Relaxed point defects in Al4SiC4 (Pnma)

Each is one defect in a periodic cell, named by the atoms that it adds and removes. Nearby atoms may have rearranged, and its site needn't be the most stable one. Unless it was free, the lattice is the bulk crystal's, which may come from another functional.

Al in place of one Si atom (Al129C128Si31, charge -1), loosely relaxed in r2SCAN:
288
Lattice="0 13.0538 0 0 6.5269 -11.3796 -21.6514 0 0" pbc="T T T"
C -13.78 8.976 -10.985
C -13.808 12.236 -10.983
C -13.807 15.499 -10.983
C -13.78 18.759 -10.985
Al -20.683 8.995 -10.887
Al -16.187 8.963 -10.909
Al -11.857 8.972 -10.931
C -18.779 9.083 -10.891
Al -20.697 12.239 -10.876
Al -16.094 12.24 -10.918
Al -11.873 12.234 -10.931
Al -20.697 15.501 -10.876
Al -16.094 15.498 -10.918
Al -11.872 15.505 -10.932
Al -20.684 18.744 -10.887
C -18.779 18.653 -10.892
Al -16.189 18.776 -10.909
Al -11.858 18.767 -10.931
C -18.767 12.261 -10.835
C -18.767 15.475 -10.835
Al -18.285 7.342 -9.99
C -16.259 7.343 -9.961
C -10.841 7.343 -9.969
Si -7.392 7.343 -9.953
Al -3.394 7.343 -9.984
C -0.026 7.343 -9.956
Si -18.234 10.631 -9.98
C -16.323 10.614 -9.973
C -10.853 10.61 -9.967
Si -7.394 10.607 -9.953
Al -3.395 10.606 -9.982
Si -18.221 13.869 -9.968
C -16.318 13.87 -9.968
C -10.863 13.87 -9.968
Si -7.397 13.87 -9.953
Al -3.398 13.87 -9.983
C -0.044 13.87 -9.951
Si -18.235 17.107 -9.98
C -16.324 17.125 -9.973
C -10.853 17.129 -9.966
Si -7.394 17.133 -9.953
Al -3.395 17.134 -9.982
Al -14.24 7.342 -9.94
C -5.491 7.343 -9.949
Al -14.235 10.592 -9.945
C -5.493 10.606 -9.948
C -0.048 10.612 -9.949
Al -14.224 13.869 -9.935
C -5.496 13.87 -9.949
Al -14.236 17.145 -9.945
C -5.493 17.133 -9.948
C -0.048 17.128 -9.949
C -7.934 5.712 -9.085
C -7.934 8.977 -9.084
C -7.938 12.24 -9.084
C -7.938 15.503 -9.084
Al -9.867 5.709 -9.041
Al -5.267 5.712 -9.002
Al -1.033 5.717 -8.99
Al -9.867 8.977 -9.042
Al -5.267 8.975 -9.002
Al -1.032 8.97 -8.989
Al -9.873 12.239 -9.041
Al -5.266 12.239 -9.002
Al -1.041 12.238 -8.988
Al -9.873 15.5 -9.041
Al -5.266 15.502 -9.002
Al -1.041 15.502 -8.987
C -2.976 5.714 -8.937
C -2.976 8.976 -8.937
C -2.981 12.241 -8.937
C -2.981 15.503 -8.937
Al -20.604 7.342 -8.071
Al -16.493 7.342 -8.087
Al -20.628 10.608 -8.087
C -18.693 10.612 -8.138
Al -16.41 10.599 -8.076
Al -20.627 13.869 -8.088
C -18.69 13.868 -8.136
Al -16.398 13.869 -8.071
Al -20.628 17.131 -8.087
C -18.693 17.123 -8.137
Al -16.41 17.139 -8.076
C -18.698 7.341 -8.038
C -13.702 7.341 -7.989
Al -11.784 7.343 -8.035
C -13.73 10.599 -7.994
Al -11.8 10.604 -8.036
C -13.731 13.868 -7.988
Al -11.8 13.87 -8.033
C -13.73 17.137 -7.995
Al -11.8 17.135 -8.036
C -21.64 5.706 -7.122
Al -18.286 5.702 -7.071
C -16.175 5.717 -7.13
Si -14.277 5.725 -7.131
C -10.795 5.707 -7.104
Al -7.443 5.711 -7.139
C -5.346 5.711 -7.104
Si -3.445 5.711 -7.109
C -21.64 8.979 -7.122
Al -18.286 8.983 -7.071
C -16.175 8.969 -7.13
Si -14.277 8.959 -7.131
C -10.795 8.979 -7.105
Al -7.443 8.975 -7.138
C -5.346 8.974 -7.104
Si -3.445 8.976 -7.109
C -21.637 12.24 -7.122
Al -18.27 12.24 -7.088
C -16.174 12.235 -7.127
Si -14.273 12.23 -7.126
C -10.805 12.24 -7.106
Al -7.444 12.239 -7.139
C -5.348 12.238 -7.104
Si -3.447 12.239 -7.108
C -21.637 15.499 -7.122
Al -18.27 15.498 -7.088
C -16.174 15.505 -7.127
Si -14.274 15.508 -7.126
C -10.805 15.5 -7.106
Al -7.444 15.501 -7.138
C -5.348 15.501 -7.103
Si -3.447 15.502 -7.108
Al -5.572 4.08 -6.157
C -2.905 4.08 -6.239
Al -0.971 4.08 -6.198
Al -5.571 7.343 -6.157
C -2.903 7.344 -6.24
Al -0.969 7.343 -6.201
Al -5.572 10.607 -6.157
C -2.905 10.609 -6.239
Al -0.971 10.607 -6.198
Al -5.573 13.87 -6.156
C -2.906 13.871 -6.239
Al -0.972 13.87 -6.197
Al -9.803 4.078 -6.143
C -7.862 4.081 -6.093
Al -9.802 7.343 -6.14
C -7.862 7.345 -6.093
Al -9.803 10.608 -6.143
C -7.862 10.609 -6.092
Al -9.803 13.87 -6.142
C -7.862 13.872 -6.092
C -13.808 5.709 -5.294
C -13.808 8.972 -5.294
C -13.807 12.236 -5.294
C -13.808 15.498 -5.294
Al -20.7 5.71 -5.189
Al -16.095 5.711 -5.234
Al -11.873 5.712 -5.247
Al -20.7 8.975 -5.189
Al -16.094 8.974 -5.234
Al -11.873 8.974 -5.247
Al -20.701 12.236 -5.187
Al -16.097 12.238 -5.228
Al -11.871 12.236 -5.242
Al -20.701 15.502 -5.187
Al -16.096 15.5 -5.228
Al -11.871 15.502 -5.243
C -18.77 5.703 -5.131
C -18.77 8.98 -5.131
C -18.769 12.234 -5.142
C -18.769 15.502 -5.142
Si -18.221 4.084 -4.276
C -16.32 4.08 -4.284
C -10.863 4.079 -4.279
Si -7.397 4.08 -4.263
C -5.496 4.079 -4.258
Al -3.398 4.079 -4.294
C -0.044 4.08 -4.261
Si -18.223 7.342 -4.275
C -16.322 7.343 -4.284
C -10.862 7.343 -4.279
Si -7.397 7.344 -4.263
C -5.495 7.343 -4.258
Al -3.396 7.343 -4.294
C -0.041 7.343 -4.262
Si -18.221 10.6 -4.276
C -16.32 10.606 -4.284
C -10.863 10.606 -4.279
Si -7.397 10.607 -4.263
C -5.496 10.606 -4.258
Al -3.398 10.607 -4.294
C -0.044 10.606 -4.261
Si -18.224 13.869 -4.278
C -16.323 13.87 -4.278
C -10.863 13.87 -4.281
Si -7.396 13.87 -4.263
C -5.495 13.869 -4.258
Al -3.398 13.87 -4.294
C -0.043 13.87 -4.263
Al -14.225 4.08 -4.247
Al -14.225 7.342 -4.248
Al -14.225 10.605 -4.247
Al -14.226 13.869 -4.24
Al -9.874 2.447 -3.354
C -7.939 2.45 -3.395
Al -9.877 5.71 -3.353
C -7.942 5.713 -3.395
Al -9.878 8.976 -3.353
C -7.942 8.976 -3.395
Al -9.874 12.24 -3.354
C -7.939 12.24 -3.395
Al -5.267 2.448 -3.312
Al -1.042 2.449 -3.296
Al -5.268 5.712 -3.312
Al -1.04 5.712 -3.297
Al -5.269 8.975 -3.312
Al -1.04 8.975 -3.298
Al -5.267 12.238 -3.312
Al -1.042 12.238 -3.296
C -2.982 2.45 -3.248
C -2.981 5.713 -3.248
C -2.981 8.977 -3.247
C -2.982 12.24 -3.248
C -18.69 4.088 -2.46
C -18.69 10.594 -2.46
Al -20.626 4.078 -2.398
Al -16.395 4.08 -2.385
Al -20.626 7.343 -2.399
C -18.69 7.341 -2.447
Al -16.402 7.342 -2.385
Al -20.626 10.607 -2.398
Al -16.395 10.605 -2.385
Al -20.631 13.869 -2.398
C -18.694 13.868 -2.448
Al -16.402 13.869 -2.375
C -13.733 4.077 -2.301
Al -11.802 4.078 -2.341
C -13.731 7.341 -2.301
Al -11.8 7.343 -2.343
C -13.733 10.605 -2.301
Al -11.802 10.608 -2.34
C -13.732 13.868 -2.297
Al -11.802 13.87 -2.34
C -21.642 2.448 -1.44
Si -14.275 2.447 -1.413
C -10.796 2.448 -1.422
Al -7.443 2.448 -1.45
C -5.346 2.448 -1.414
Si -3.445 2.447 -1.418
Al -18.281 2.466 -1.416
C -16.174 2.452 -1.435
C -21.633 5.712 -1.434
Al -18.269 5.713 -1.401
C -16.172 5.713 -1.437
Si -14.271 5.71 -1.433
C -10.805 5.711 -1.417
Al -7.446 5.712 -1.449
C -5.348 5.712 -1.414
Si -3.447 5.712 -1.418
C -21.634 8.974 -1.434
Al -18.269 8.972 -1.401
C -16.172 8.973 -1.438
Si -14.271 8.975 -1.433
C -10.805 8.975 -1.417
Al -7.446 8.975 -1.449
C -5.348 8.974 -1.414
Si -3.447 8.976 -1.418
C -21.641 12.237 -1.441
Al -18.281 12.219 -1.416
C -16.175 12.235 -1.435
Si -14.276 12.238 -1.413
C -10.796 12.238 -1.422
Al -7.443 12.238 -1.449
C -5.346 12.238 -1.413
Si -3.445 12.24 -1.418
Al -9.798 0.817 -0.455
Al -5.573 0.817 -0.467
C -2.9 0.818 -0.549
Al -0.964 0.816 -0.503
Al -9.803 4.081 -0.453
Al -5.571 4.08 -0.467
C -2.905 4.082 -0.549
Al -0.971 4.081 -0.508
Al -9.808 7.343 -0.451
Al -5.575 7.344 -0.467
C -2.904 7.345 -0.55
Al -0.969 7.343 -0.507
Al -9.803 10.606 -0.453
Al -5.572 10.607 -0.467
C -2.905 10.608 -0.549
Al -0.971 10.605 -0.508
C -7.858 0.818 -0.403
C -7.862 4.081 -0.402
C -7.866 7.345 -0.403
C -7.862 10.609 -0.402
